Relaxed structures from a DFT study of a vacancy of Mo in free-standing monolayer MoS2 (2H) under 2% biaxial tension

They can include metastable forms and reference structures, such as a clean host or a free molecule. Learned potentials proposed many of the starting structures, and made any amorphous part.

A slab (Mo35S72, charge +1, net moment 3 μB), relaxed in HSE06:
107
Lattice="19.28 0 0 -9.64 16.697 0 0 0 19" pbc="T T F"
S -6.402 12.944 7.947
S 4.749 15.73 7.949
S -4.772 15.769 7.946
S 16.114 1.824 7.993
S 3.213 1.901 7.975
S 6.445 1.862 7.973
S 9.652 1.857 7.968
S 12.868 1.858 7.972
S 0.011 2.079 7.953
S 8.045 4.634 7.969
S 11.257 4.629 7.97
S 14.47 4.63 7.967
S -1.611 4.727 7.968
S 1.626 4.736 7.967
S 4.835 4.652 7.968
S -3.216 7.442 7.967
S 3.217 7.449 7.964
S 6.429 7.41 7.968
S 9.646 7.401 7.969
S 12.86 7.404 7.969
S -0.002 7.471 7.961
S -4.811 10.19 7.965
S -1.611 10.22 7.966
S 1.596 10.216 7.965
S 4.8 10.182 7.963
S 8.025 10.164 7.97
S 11.255 10.169 7.973
S 6.36 12.915 7.95
S 9.61 12.932 7.967
S -3.216 12.991 7.978
S -0.01 12.992 7.965
S 3.184 12.971 7.966
S -1.589 15.772 7.965
S 1.592 15.768 7.966
S 7.944 15.691 8.092
S -8.279 15.906 8.475
Mo 3.373 0.039 9.501
Mo 6.459 -0.001 9.5
Mo 9.644 0.003 9.499
Mo 4.837 2.803 9.5
Mo 8.049 2.784 9.499
Mo 11.257 2.778 9.499
Mo 14.484 2.78 9.498
Mo -1.539 2.891 9.497
Mo 1.616 2.907 9.501
Mo -3.226 5.597 9.499
Mo 0.004 5.642 9.499
Mo 3.237 5.614 9.499
Mo 6.438 5.564 9.499
Mo 9.65 5.554 9.499
Mo 12.865 5.552 9.499
Mo -4.819 8.348 9.499
Mo 4.819 8.347 9.499
Mo 8.034 8.323 9.499
Mo 11.254 8.323 9.499
Mo -1.609 8.375 9.499
Mo 1.605 8.374 9.499
Mo -6.41 11.101 9.5
Mo -3.216 11.131 9.499
Mo -0.008 11.144 9.499
Mo 3.2 11.123 9.499
Mo 6.399 11.084 9.499
Mo 9.633 11.086 9.499
Mo 11.287 13.747 9.5
Mo 7.937 13.778 9.499
Mo -4.831 13.92 9.5
Mo -1.604 13.922 9.499
Mo 1.59 13.913 9.499
Mo 4.784 13.885 9.498
Mo 6.305 16.627 9.498
Mo 3.191 16.691 9.498
S -8.278 15.904 10.528
S 7.944 15.693 10.904
S 16.115 1.824 11.002
S 3.214 1.901 11.026
S 6.446 1.862 11.026
S 9.652 1.857 11.03
S 12.868 1.858 11.025
S 0.013 2.08 11.046
S 8.045 4.634 11.029
S 11.257 4.629 11.029
S 14.47 4.629 11.031
S -1.61 4.725 11.029
S 1.627 4.739 11.032
S 4.835 4.653 11.03
S -3.216 7.442 11.031
S 3.217 7.449 11.034
S 6.429 7.41 11.03
S 9.646 7.401 11.029
S 12.86 7.404 11.029
S -0.002 7.471 11.037
S -4.811 10.19 11.034
S -1.611 10.221 11.032
S 1.596 10.216 11.032
S 4.8 10.182 11.035
S 8.024 10.164 11.028
S 11.254 10.169 11.026
S 6.359 12.915 11.047
S 9.609 12.932 11.031
S -3.216 12.991 11.021
S -0.009 12.992 11.033
S 3.184 12.971 11.031
S 4.749 15.731 11.047
S -1.589 15.771 11.034
S 1.592 15.768 11.031
S -6.402 12.944 11.052
S -4.771 15.769 11.054

A slab (Mo35S72, charge +1, net moment 1 μB), relaxed in HSE06:
107
Lattice="19.28 0 0 -9.64 16.697 0 0 0 19" pbc="T T F"
S -1.64 4.724 7.931
S 1.634 4.715 7.943
S -6.37 12.916 7.935
S -4.74 15.755 7.946
S 16.027 1.827 7.978
S 3.28 1.891 7.964
S 6.47 1.866 7.973
S 9.651 1.858 7.969
S 12.834 1.855 7.968
S 8.049 4.647 7.971
S 11.246 4.642 7.971
S 14.446 4.649 7.975
S 4.851 4.67 7.973
S -3.226 7.448 7.962
S -0.003 7.435 7.977
S 3.222 7.448 7.964
S 6.435 7.429 7.969
S 9.643 7.419 7.971
S 12.849 7.419 7.969
S -4.804 10.181 7.963
S -1.609 10.203 7.966
S 1.592 10.201 7.966
S 4.798 10.19 7.966
S 8.025 10.188 7.969
S 11.249 10.187 7.977
S 6.352 12.929 7.968
S -3.203 12.977 7.978
S -0.011 12.976 7.967
S 3.171 12.962 7.963
S 9.599 12.968 7.981
S 4.731 15.733 7.967
S 7.848 15.663 7.959
S -1.58 15.763 7.965
S 1.583 15.757 7.965
S -0.02 1.687 8.467
S -8.183 15.833 8.47
Mo 3.428 0.032 9.502
Mo 9.642 -0.001 9.501
Mo 4.868 2.811 9.501
Mo 8.059 2.791 9.502
Mo 11.244 2.786 9.501
Mo 14.432 2.782 9.499
Mo 1.74 2.952 9.499
Mo 17.531 2.97 9.497
Mo -3.231 5.614 9.499
Mo 0 5.575 9.499
Mo 3.236 5.61 9.5
Mo 6.446 5.584 9.501
Mo 9.647 5.57 9.502
Mo 12.847 5.571 9.501
Mo 8.035 8.345 9.502
Mo 11.248 8.34 9.502
Mo 14.458 8.348 9.501
Mo -1.618 8.359 9.5
Mo 1.608 8.358 9.5
Mo 4.82 8.351 9.501
Mo -6.394 11.092 9.502
Mo -3.21 11.117 9.501
Mo -0.01 11.126 9.5
Mo 3.19 11.118 9.5
Mo 6.396 11.093 9.501
Mo 9.625 11.108 9.502
Mo 11.338 13.698 9.503
Mo -4.811 13.909 9.502
Mo -1.598 13.911 9.501
Mo 1.583 13.901 9.501
Mo 4.756 13.877 9.5
Mo 7.921 13.867 9.5
Mo 6.328 16.624 9.498
Mo -3.163 16.695 9.502
Mo 3.165 16.689 9.5
S -0.021 1.687 10.528
S -8.183 15.834 10.533
S 16.029 1.828 11.018
S 3.278 1.894 11.038
S 6.47 1.866 11.029
S 9.651 1.858 11.033
S 12.836 1.856 11.032
S 8.049 4.648 11.032
S 11.247 4.641 11.031
S 14.447 4.648 11.025
S 4.85 4.671 11.029
S -3.225 7.446 11.038
S -0.003 7.434 11.022
S 3.221 7.447 11.036
S 6.434 7.429 11.033
S 9.643 7.419 11.032
S 12.85 7.418 11.033
S -4.803 10.181 11.039
S -1.609 10.202 11.035
S 1.592 10.2 11.034
S 4.798 10.19 11.036
S 8.025 10.189 11.033
S 11.248 10.187 11.027
S 6.352 12.93 11.032
S -3.203 12.977 11.024
S -0.01 12.976 11.035
S 3.172 12.963 11.038
S 9.597 12.968 11.022
S 4.733 15.734 11.032
S 7.85 15.665 11.037
S -1.579 15.763 11.037
S 1.584 15.758 11.036
S -1.639 4.722 11.066
S 1.633 4.714 11.055
S -6.369 12.916 11.069
S -4.739 15.755 11.058

A slab (Mo35S72, charge +1, net moment 5 μB), relaxed in HSE06:
107
Lattice="19.28 0 0 -9.64 16.697 0 0 0 19" pbc="T T F"
S -6.382 12.93 7.939
S 6.357 12.927 7.95
S -4.748 15.759 7.939
S 3.232 1.903 7.976
S 6.451 1.863 7.973
S 9.645 1.859 7.968
S 12.84 1.858 7.97
S 16.054 1.863 7.978
S 8.042 4.642 7.969
S 11.246 4.639 7.968
S 14.451 4.649 7.97
S -1.621 4.71 7.952
S 1.624 4.729 7.951
S 4.839 4.66 7.97
S -3.218 7.44 7.964
S 3.218 7.446 7.964
S 6.429 7.42 7.967
S 9.641 7.412 7.969
S 12.853 7.416 7.967
S -0.003 7.452 7.967
S -4.805 10.185 7.964
S -1.607 10.211 7.965
S 1.598 10.21 7.965
S 4.801 10.187 7.964
S 8.024 10.177 7.969
S 11.253 10.179 7.972
S 9.608 12.947 7.975
S -3.205 12.983 7.977
S -0.006 12.985 7.965
S 3.186 12.974 7.967
S 4.751 15.746 7.952
S -1.582 15.767 7.964
S 1.588 15.765 7.964
S 0.012 1.939 8.12
S 7.968 15.719 8.12
S -8.229 15.883 8.476
Mo 3.413 0.027 9.501
Mo 9.643 0.001 9.499
Mo 4.848 2.809 9.5
Mo 8.047 2.788 9.499
Mo 11.243 2.786 9.499
Mo 14.445 2.792 9.499
Mo -1.659 2.908 9.499
Mo 1.654 2.938 9.5
Mo -3.227 5.601 9.499
Mo 0.001 5.608 9.499
Mo 3.231 5.609 9.5
Mo 6.438 5.575 9.499
Mo 9.644 5.564 9.499
Mo 12.849 5.568 9.499
Mo -4.819 8.346 9.499
Mo 4.82 8.349 9.499
Mo 8.031 8.335 9.499
Mo 11.249 8.335 9.499
Mo -1.612 8.365 9.499
Mo 1.607 8.366 9.499
Mo -6.401 11.097 9.499
Mo -3.21 11.123 9.499
Mo -0.005 11.135 9.499
Mo 3.199 11.123 9.499
Mo 6.399 11.095 9.499
Mo 9.632 11.095 9.499
Mo 11.324 13.728 9.5
Mo 7.923 13.796 9.499
Mo -4.817 13.913 9.5
Mo -1.597 13.916 9.499
Mo 1.59 13.912 9.499
Mo 4.784 13.892 9.499
Mo -3.171 16.693 9.5
Mo 3.176 16.691 9.498
Mo 6.292 16.681 9.498
S -8.23 15.883 10.523
S 0.011 1.939 10.879
S 7.968 15.719 10.878
S 3.231 1.904 11.025
S 6.452 1.863 11.027
S 9.645 1.859 11.03
S 12.84 1.858 11.027
S 16.054 1.863 11.019
S 8.042 4.642 11.029
S 11.246 4.639 11.029
S 14.451 4.649 11.027
S -1.621 4.71 11.045
S 1.623 4.73 11.049
S 4.839 4.66 11.03
S -3.218 7.44 11.034
S 3.218 7.447 11.034
S 6.429 7.42 11.032
S 9.642 7.412 11.029
S 12.853 7.415 11.03
S -0.003 7.452 11.03
S -4.805 10.184 11.034
S -1.607 10.21 11.032
S 1.598 10.21 11.032
S 4.8 10.188 11.034
S 8.024 10.177 11.029
S 11.253 10.179 11.026
S 6.356 12.927 11.048
S 9.607 12.947 11.024
S -3.205 12.982 11.022
S -0.005 12.984 11.032
S 3.186 12.974 11.03
S 4.751 15.747 11.045
S -1.582 15.767 11.035
S 1.588 15.765 11.034
S -6.382 12.93 11.061
S -4.748 15.759 11.061

A slab (Mo35S72, charge +1, net moment 1 μB), relaxed in HSE06:
107
Lattice="19.28 0 0 -9.64 16.697 0 0 0 19" pbc="T T F"
S -6.402 12.946 7.946
S 4.749 15.731 7.949
S -4.77 15.769 7.944
S 16.114 1.824 7.992
S 3.217 1.9 7.977
S 6.447 1.862 7.974
S 9.652 1.858 7.968
S 12.868 1.859 7.971
S 0.012 2.077 7.952
S 8.046 4.635 7.969
S 11.257 4.63 7.97
S 14.47 4.63 7.967
S -1.61 4.725 7.968
S 1.627 4.735 7.967
S 4.836 4.654 7.968
S -3.216 7.442 7.968
S 3.216 7.449 7.963
S 6.429 7.411 7.968
S 9.647 7.403 7.969
S 12.861 7.405 7.969
S -0.002 7.47 7.961
S -4.81 10.191 7.965
S -1.612 10.221 7.966
S 1.595 10.216 7.965
S 4.799 10.182 7.962
S 8.024 10.165 7.97
S 11.255 10.171 7.974
S 6.36 12.915 7.95
S 9.613 12.933 7.969
S -3.218 12.992 7.979
S -0.01 12.992 7.965
S 3.183 12.971 7.966
S -1.588 15.771 7.965
S 1.592 15.768 7.966
S 7.949 15.692 8.095
S -8.28 15.912 8.473
Mo 3.377 0.038 9.5
Mo 6.46 -0.002 9.5
Mo 9.644 0.004 9.499
Mo 4.838 2.805 9.5
Mo 8.051 2.784 9.499
Mo 11.258 2.778 9.499
Mo 14.484 2.78 9.498
Mo -1.538 2.888 9.496
Mo 1.617 2.905 9.502
Mo -3.226 5.597 9.499
Mo 0.005 5.641 9.499
Mo 3.237 5.615 9.498
Mo 6.438 5.566 9.499
Mo 9.651 5.555 9.499
Mo 12.865 5.553 9.499
Mo -4.819 8.348 9.5
Mo 4.818 8.347 9.498
Mo 8.034 8.325 9.499
Mo 11.254 8.324 9.5
Mo -1.609 8.375 9.499
Mo 1.604 8.374 9.499
Mo -6.409 11.104 9.5
Mo -3.216 11.131 9.5
Mo -0.009 11.144 9.499
Mo 3.199 11.123 9.498
Mo 6.398 11.084 9.498
Mo 9.633 11.087 9.499
Mo 11.289 13.748 9.5
Mo 7.938 13.78 9.498
Mo -4.834 13.923 9.5
Mo -1.603 13.922 9.5
Mo 1.59 13.913 9.499
Mo 4.784 13.884 9.498
Mo 6.306 16.628 9.497
Mo 3.192 16.691 9.498
S -8.286 15.915 10.519
S 7.948 15.692 10.899
S 16.115 1.824 11.002
S 3.218 1.9 11.025
S 6.448 1.863 11.025
S 9.653 1.858 11.03
S 12.869 1.858 11.025
S 0.016 2.079 11.048
S 8.046 4.636 11.029
S 11.257 4.63 11.028
S 14.47 4.629 11.031
S -1.609 4.722 11.029
S 1.627 4.738 11.031
S 4.836 4.655 11.03
S -3.215 7.441 11.031
S 3.216 7.45 11.034
S 6.429 7.411 11.029
S 9.646 7.402 11.029
S 12.86 7.405 11.03
S -0.002 7.47 11.037
S -4.81 10.19 11.035
S -1.611 10.221 11.033
S 1.595 10.216 11.032
S 4.799 10.183 11.034
S 8.023 10.166 11.028
S 11.254 10.171 11.026
S 6.359 12.915 11.046
S 9.612 12.933 11.03
S -3.217 12.992 11.021
S -0.009 12.992 11.033
S 3.184 12.972 11.031
S 4.749 15.731 11.046
S -1.587 15.772 11.034
S 1.593 15.768 11.031
S -6.402 12.946 11.054
S -4.769 15.769 11.056

A slab (Mo35S72, net moment 2 μB), relaxed in HSE06:
107
Lattice="19.28 0 0 -9.64 16.697 0 0 0 19" pbc="T T F"
S 0.028 2.091 7.948
S -6.403 12.953 7.947
S 7.843 15.619 7.942
S -4.78 15.767 7.948
S 12.886 1.848 7.972
S 16.156 1.803 8.004
S 3.21 1.9 7.98
S 6.447 1.861 7.976
S 9.66 1.855 7.971
S 8.052 4.635 7.971
S 11.267 4.626 7.972
S 14.483 4.614 7.974
S -1.603 4.726 7.972
S 1.632 4.742 7.969
S 4.841 4.653 7.971
S -3.215 7.439 7.97
S 6.435 7.416 7.971
S 9.652 7.406 7.971
S 12.864 7.403 7.972
S -0.002 7.471 7.963
S 3.219 7.452 7.964
S -4.814 10.191 7.967
S -1.616 10.217 7.967
S 1.589 10.213 7.966
S 4.796 10.183 7.964
S 8.03 10.178 7.97
S 11.252 10.182 7.975
S 6.346 12.908 7.966
S -3.218 12.989 7.978
S -0.017 12.987 7.966
S 3.168 12.962 7.961
S 9.602 12.965 7.974
S 4.749 15.723 7.97
S -1.593 15.77 7.967
S 1.589 15.761 7.967
S -8.311 15.931 8.478
Mo 3.358 0.032 9.501
Mo 9.642 -0.001 9.499
Mo 4.839 2.803 9.501
Mo 8.055 2.783 9.5
Mo 11.272 2.774 9.5
Mo 14.505 2.756 9.5
Mo -1.523 2.886 9.497
Mo 1.62 2.917 9.507
Mo 12.873 5.547 9.501
Mo -3.217 5.595 9.502
Mo 0.009 5.645 9.501
Mo 3.242 5.619 9.499
Mo 6.445 5.567 9.5
Mo 9.658 5.555 9.5
Mo -4.818 8.347 9.501
Mo 4.819 8.349 9.499
Mo 8.041 8.332 9.499
Mo 11.257 8.329 9.5
Mo -1.61 8.374 9.501
Mo 1.604 8.374 9.5
Mo -6.411 11.109 9.5
Mo -3.219 11.13 9.5
Mo -0.015 11.14 9.5
Mo 3.19 11.121 9.5
Mo 6.395 11.079 9.5
Mo 9.632 11.105 9.499
Mo 7.924 13.836 9.495
Mo 11.291 13.773 9.499
Mo -4.83 13.92 9.5
Mo -1.608 13.919 9.5
Mo 1.583 13.904 9.499
Mo 4.756 13.866 9.499
Mo 6.379 16.572 9.501
Mo -3.186 16.694 9.5
Mo 3.186 16.686 9.499
S -8.31 15.928 10.525
S 12.886 1.847 11.027
S 16.158 1.803 10.995
S 3.213 1.899 11.026
S 6.448 1.861 11.025
S 9.661 1.855 11.028
S 8.052 4.635 11.028
S 11.267 4.626 11.028
S 14.482 4.613 11.028
S -1.602 4.722 11.03
S 1.634 4.748 11.033
S 4.841 4.654 11.029
S -3.215 7.44 11.033
S 6.435 7.416 11.028
S 9.652 7.406 11.028
S 12.863 7.403 11.029
S -0.002 7.472 11.039
S 3.219 7.452 11.035
S -4.814 10.192 11.034
S -1.616 10.218 11.034
S 1.589 10.214 11.033
S 4.796 10.183 11.035
S 8.03 10.178 11.029
S 11.251 10.183 11.024
S 6.348 12.911 11.031
S -3.218 12.989 11.022
S -0.017 12.987 11.033
S 3.169 12.963 11.037
S 9.6 12.967 11.021
S 4.747 15.723 11.028
S -1.593 15.77 11.033
S 1.59 15.762 11.031
S 0.037 2.095 11.058
S -6.404 12.952 11.052
S 7.843 15.625 11.052
S -4.779 15.766 11.053

A slab (Mo35S72), relaxed in HSE06:
107
Lattice="19.28 0 0 -9.64 16.697 0 0 0 19" pbc="T T F"
S -6.401 12.909 7.932
S -7.919 15.704 7.873
S -4.74 15.787 7.933
S 3.215 1.883 8.005
S 6.446 1.874 8.034
S 9.658 1.862 8.049
S 0.023 2.044 8.036
S 1.63 4.735 8.041
S -3.215 7.433 8.041
S 12.857 7.402 8.048
S 0.003 7.46 8.039
S -4.812 10.178 8.018
S -1.606 10.207 8.025
S 1.601 10.207 8.041
S 4.805 10.184 8.05
S 11.241 10.178 8.033
S 6.354 12.918 8.039
S -3.198 12.978 7.995
S -0.003 12.984 8.025
S 3.181 12.964 8.038
S 9.617 12.971 8.004
S 7.882 15.655 8.034
S -1.581 15.776 8.018
S 1.595 15.765 8.041
S 16.151 1.807 8.109
S 12.882 1.854 8.058
S 4.835 4.644 8.054
S 8.047 4.64 8.056
S 11.26 4.63 8.057
S 14.476 4.614 8.059
S -1.605 4.705 8.057
S 3.223 7.443 8.05
S 6.435 7.416 8.063
S 9.645 7.408 8.056
S 8.035 10.187 8.053
S 4.763 15.734 8.056
Mo -7.941 13.864 9.446
Mo -6.336 16.642 9.447
Mo 1.609 2.873 9.534
Mo -6.416 11.116 9.535
Mo -3.219 11.133 9.542
Mo -4.832 13.922 9.484
Mo -1.611 13.918 9.542
Mo 7.957 13.867 9.532
Mo -3.194 16.695 9.536
Mo 9.638 -0.002 9.568
Mo 4.825 2.772 9.562
Mo 8.046 2.781 9.575
Mo 11.265 2.777 9.583
Mo 14.497 2.762 9.593
Mo -1.533 2.877 9.61
Mo -3.22 5.596 9.579
Mo 0.008 5.632 9.578
Mo 3.235 5.603 9.582
Mo 6.438 5.56 9.587
Mo 9.653 5.559 9.587
Mo 12.868 5.553 9.583
Mo 4.821 8.348 9.587
Mo 8.044 8.342 9.586
Mo 11.255 8.339 9.575
Mo -4.819 8.351 9.568
Mo -1.609 8.372 9.569
Mo 1.606 8.368 9.578
Mo -0.012 11.138 9.562
Mo 3.196 11.122 9.577
Mo 6.406 11.095 9.58
Mo 9.652 11.133 9.56
Mo 1.586 13.905 9.568
Mo 4.767 13.874 9.577
Mo 6.383 16.586 9.609
Mo 3.184 16.688 9.578
S -8.711 16.161 9.667
S 3.166 1.792 11.03
S -6.42 13.016 11.031
S -3.244 13.005 11.045
S 9.671 13.059 11.028
S -4.841 15.749 11.032
S 6.428 1.84 11.087
S 9.649 1.849 11.104
S 12.874 1.846 11.112
S 16.137 1.814 11.103
S 0.013 2.06 11.127
S 4.825 4.621 11.104
S 8.045 4.629 11.112
S 11.261 4.63 11.113
S 14.478 4.625 11.112
S -1.605 4.732 11.114
S 1.627 4.695 11.098
S -3.217 7.448 11.104
S 3.215 7.442 11.116
S 6.436 7.416 11.115
S 9.654 7.416 11.112
S 12.863 7.417 11.104
S -0.002 7.466 11.112
S -4.818 10.214 11.081
S -1.623 10.226 11.089
S 1.587 10.215 11.105
S 4.803 10.193 11.116
S 8.05 10.208 11.103
S 11.26 10.21 11.086
S 6.388 12.941 11.096
S -0.027 12.989 11.089
S 3.174 12.966 11.111
S 4.74 15.721 11.113
S 7.863 15.656 11.125
S -1.614 15.762 11.082
S 1.582 15.759 11.103

A slab (Mo35S72, net moment 4 μB), relaxed in HSE06:
107
Lattice="19.28 0 0 -9.64 16.697 0 0 0 19" pbc="T T F"
S -6.376 12.934 7.939
S -4.746 15.746 7.935
S 3.186 1.881 7.987
S 6.432 1.856 7.976
S 9.643 1.856 7.971
S 12.852 1.855 7.975
S 16.09 1.86 7.986
S 0.009 2.049 7.96
S 4.824 4.644 7.969
S 8.035 4.634 7.971
S 11.247 4.633 7.971
S 14.459 4.639 7.972
S -1.616 4.711 7.971
S 1.614 4.732 7.966
S -3.215 7.439 7.967
S 3.214 7.446 7.966
S 6.424 7.413 7.97
S 9.64 7.409 7.971
S 12.855 7.411 7.971
S -0.003 7.464 7.963
S -4.804 10.184 7.966
S -1.605 10.213 7.966
S 1.598 10.213 7.966
S 4.801 10.188 7.966
S 8.025 10.179 7.971
S 11.252 10.182 7.975
S 6.357 12.932 7.952
S -3.199 12.978 7.976
S -0.003 12.985 7.966
S 3.186 12.974 7.968
S 9.61 12.96 7.98
S 4.757 15.744 7.953
S -1.582 15.765 7.965
S 1.591 15.765 7.966
S 7.985 15.728 8.118
S -8.249 15.894 8.476
Mo 9.644 -0.001 9.5
Mo 4.822 2.796 9.5
Mo 8.038 2.782 9.5
Mo 11.247 2.781 9.5
Mo 14.463 2.785 9.5
Mo -1.593 2.873 9.5
Mo 1.574 2.906 9.501
Mo -3.227 5.601 9.5
Mo -0.001 5.633 9.5
Mo 3.228 5.608 9.499
Mo 6.428 5.564 9.499
Mo 9.641 5.558 9.5
Mo 12.853 5.56 9.5
Mo -4.817 8.345 9.5
Mo 4.817 8.349 9.499
Mo 8.029 8.332 9.499
Mo 11.249 8.333 9.5
Mo -1.609 8.37 9.5
Mo 1.604 8.372 9.499
Mo -6.4 11.099 9.5
Mo -3.206 11.122 9.5
Mo -0.003 11.138 9.5
Mo 3.199 11.124 9.499
Mo 6.4 11.097 9.499
Mo 9.632 11.1 9.5
Mo 11.332 13.742 9.5
Mo 7.921 13.812 9.5
Mo -4.807 13.904 9.5
Mo -1.594 13.914 9.5
Mo 1.592 13.911 9.5
Mo 4.783 13.89 9.5
Mo -6.233 16.694 9.5
Mo -3.175 16.684 9.5
Mo 3.181 16.688 9.5
Mo 6.304 16.674 9.5
S -8.249 15.894 10.524
S 7.982 15.726 10.884
S 3.187 1.882 11.013
S 6.433 1.856 11.023
S 9.642 1.856 11.029
S 12.852 1.855 11.025
S 16.09 1.86 11.014
S 0.011 2.049 11.04
S 4.824 4.645 11.029
S 8.035 4.635 11.028
S 11.247 4.633 11.029
S 14.459 4.639 11.029
S -1.616 4.71 11.029
S 1.615 4.732 11.033
S -3.215 7.439 11.033
S 3.214 7.446 11.033
S 6.424 7.413 11.029
S 9.64 7.409 11.028
S 12.854 7.411 11.029
S -0.003 7.464 11.036
S -4.804 10.184 11.034
S -1.605 10.213 11.033
S 1.598 10.213 11.033
S 4.801 10.188 11.033
S 8.025 10.179 11.027
S 11.252 10.182 11.025
S 6.357 12.931 11.047
S -3.198 12.978 11.023
S -0.003 12.985 11.033
S 3.186 12.974 11.031
S 9.61 12.96 11.02
S 4.756 15.744 11.047
S -1.582 15.764 11.034
S 1.591 15.764 11.034
S -6.376 12.933 11.06
S -4.746 15.746 11.065

A slab (Mo35S72, net moment 2 μB), relaxed in HSE06:
107
Lattice="19.28 0 0 -9.64 16.697 0 0 0 19" pbc="T T F"
S -6.403 12.945 7.949
S -4.77 15.762 7.945
S 16.117 1.844 7.992
S 3.206 1.898 7.98
S 6.44 1.86 7.978
S 9.65 1.856 7.972
S 12.866 1.853 7.974
S 0.027 2.077 7.957
S 8.044 4.635 7.972
S 11.257 4.63 7.973
S 14.47 4.629 7.972
S -1.609 4.719 7.973
S 1.627 4.744 7.968
S 4.832 4.654 7.971
S -3.214 7.441 7.969
S 6.428 7.413 7.972
S 9.646 7.405 7.972
S 12.861 7.407 7.972
S -0.002 7.471 7.963
S 3.216 7.453 7.966
S -4.808 10.19 7.965
S -1.61 10.219 7.968
S 1.595 10.217 7.968
S 4.797 10.186 7.964
S 8.02 10.17 7.973
S 11.255 10.177 7.978
S 6.362 12.919 7.957
S 9.615 12.931 7.964
S -3.215 12.988 7.979
S -0.009 12.99 7.968
S 3.183 12.972 7.968
S 4.758 15.735 7.956
S -1.59 15.769 7.967
S 1.593 15.766 7.969
S 7.968 15.696 8.102
S -8.292 15.916 8.479
Mo 3.373 0.03 9.499
Mo 9.642 0 9.501
Mo 4.831 2.805 9.501
Mo 8.047 2.783 9.501
Mo 11.258 2.778 9.501
Mo 14.48 2.775 9.501
Mo -1.557 2.881 9.501
Mo 1.604 2.913 9.501
Mo -3.222 5.599 9.501
Mo 0.006 5.642 9.501
Mo 3.237 5.62 9.501
Mo 6.436 5.566 9.501
Mo 9.65 5.556 9.501
Mo 12.864 5.555 9.501
Mo -4.817 8.348 9.501
Mo 8.034 8.327 9.501
Mo 11.254 8.326 9.501
Mo -1.608 8.375 9.501
Mo 1.604 8.376 9.501
Mo 4.817 8.351 9.501
Mo -6.401 11.104 9.5
Mo -3.214 11.128 9.501
Mo -0.009 11.143 9.501
Mo 3.197 11.125 9.501
Mo 6.393 11.086 9.501
Mo 9.629 11.091 9.5
Mo 11.274 13.749 9.499
Mo 7.952 13.792 9.5
Mo -4.828 13.916 9.5
Mo -1.603 13.919 9.501
Mo 1.59 13.911 9.501
Mo 4.78 13.883 9.5
Mo 6.327 16.639 9.501
Mo -3.183 16.691 9.5
Mo 3.19 16.69 9.501
S -8.295 15.917 10.513
S 7.968 15.697 10.899
S 16.117 1.844 11.009
S 3.206 1.897 11.021
S 6.44 1.86 11.024
S 9.65 1.856 11.03
S 12.866 1.853 11.028
S 0.028 2.078 11.045
S 8.044 4.635 11.03
S 11.257 4.63 11.029
S 14.47 4.629 11.03
S -1.609 4.719 11.029
S 1.627 4.744 11.033
S 4.832 4.654 11.031
S -3.214 7.442 11.033
S 6.428 7.413 11.03
S 9.646 7.405 11.03
S 12.86 7.407 11.03
S -0.002 7.471 11.039
S 3.216 7.453 11.036
S -4.808 10.19 11.036
S -1.61 10.219 11.034
S 1.595 10.217 11.034
S 4.797 10.186 11.037
S 8.021 10.17 11.028
S 11.255 10.177 11.023
S 6.363 12.92 11.044
S 9.616 12.932 11.035
S -3.215 12.988 11.022
S -0.01 12.99 11.034
S 3.184 12.972 11.034
S 4.758 15.735 11.045
S -1.59 15.769 11.034
S 1.593 15.766 11.032
S -6.404 12.946 11.05
S -4.771 15.762 11.055

A slab (Mo35S72, charge +2), relaxed in HSE06:
107
Lattice="19.28 0 0 -9.64 16.697 0 0 0 19" pbc="T T F"
S 3.331 1.907 7.934
S 16.031 1.861 7.915
S -1.63 4.729 7.904
S 1.666 4.679 7.93
S 3.221 7.445 7.946
S 12.818 1.846 7.959
S 6.485 1.861 7.98
S 9.649 1.853 7.975
S 8.055 4.646 7.966
S 11.241 4.639 7.968
S 14.43 4.646 7.952
S 4.861 4.677 7.968
S -3.232 7.445 7.953
S 0.001 7.426 7.963
S 6.439 7.429 7.96
S 9.645 7.421 7.971
S 12.844 7.424 7.964
S -4.821 10.194 7.977
S -1.621 10.206 7.965
S 1.585 10.2 7.96
S 4.796 10.189 7.956
S 8.036 10.192 7.967
S 11.235 10.194 7.994
S -6.385 12.942 7.982
S 6.372 12.949 7.975
S -3.221 12.992 7.996
S -0.02 12.979 7.973
S 3.162 12.961 7.96
S 9.624 12.991 8.033
S 4.674 15.718 7.953
S 7.798 15.686 7.973
S -4.764 15.785 7.969
S -1.584 15.762 7.972
S 1.573 15.758 7.976
S 0.01 1.729 8.378
S -8.235 15.848 8.558
Mo 17.536 2.958 9.443
Mo 6.304 16.609 9.413
Mo 12.8 0.001 9.51
Mo 3.403 0.116 9.518
Mo 4.886 2.821 9.5
Mo 8.067 2.798 9.505
Mo 11.247 2.782 9.502
Mo 14.43 2.771 9.471
Mo 1.802 2.889 9.483
Mo 0.01 5.552 9.474
Mo 3.236 5.617 9.488
Mo 6.457 5.587 9.495
Mo 9.646 5.569 9.5
Mo 12.845 5.573 9.492
Mo 16.046 5.59 9.475
Mo 1.611 8.35 9.488
Mo 4.816 8.348 9.488
Mo 8.033 8.349 9.498
Mo 11.249 8.338 9.508
Mo 14.451 8.343 9.5
Mo -1.618 8.351 9.49
Mo -3.217 11.12 9.51
Mo -0.017 11.121 9.5
Mo 3.186 11.116 9.494
Mo 6.401 11.085 9.49
Mo 9.615 11.111 9.528
Mo 12.865 11.101 9.524
Mo -4.827 13.93 9.526
Mo -1.603 13.917 9.513
Mo 1.58 13.898 9.506
Mo 4.747 13.872 9.5
Mo -3.158 16.691 9.513
Mo -0.003 16.694 9.513
Mo 11.33 13.708 9.557
Mo 7.896 13.852 9.586
S -0.033 1.642 10.443
S -8.137 15.841 10.622
S 16.062 1.839 10.966
S 6.482 1.871 11.033
S 9.654 1.861 11.04
S 12.845 1.863 11.033
S 11.249 4.643 11.029
S 14.446 4.633 11.006
S -1.625 4.696 11.018
S 1.649 4.678 11.031
S 4.855 4.686 11.021
S 8.051 4.652 11.035
S -3.222 7.425 11.023
S 0.001 7.412 11.004
S 3.219 7.444 11.029
S 6.43 7.43 11.026
S 9.638 7.416 11.032
S 12.851 7.411 11.036
S -4.809 10.175 11.046
S -1.612 10.19 11.035
S 1.59 10.19 11.027
S 4.793 10.181 11.024
S 8.008 10.178 11.041
S 11.239 10.174 11.047
S 6.31 12.886 11.047
S -3.208 12.984 11.038
S -0.014 12.969 11.04
S 3.165 12.955 11.04
S 7.844 15.608 11.026
S 4.761 15.741 11.025
S 1.582 15.756 11.045
S 3.317 1.931 11.067
S -6.36 12.921 11.096
S 9.627 12.953 11.084
S -4.755 15.8 11.07
S -1.582 15.763 11.055
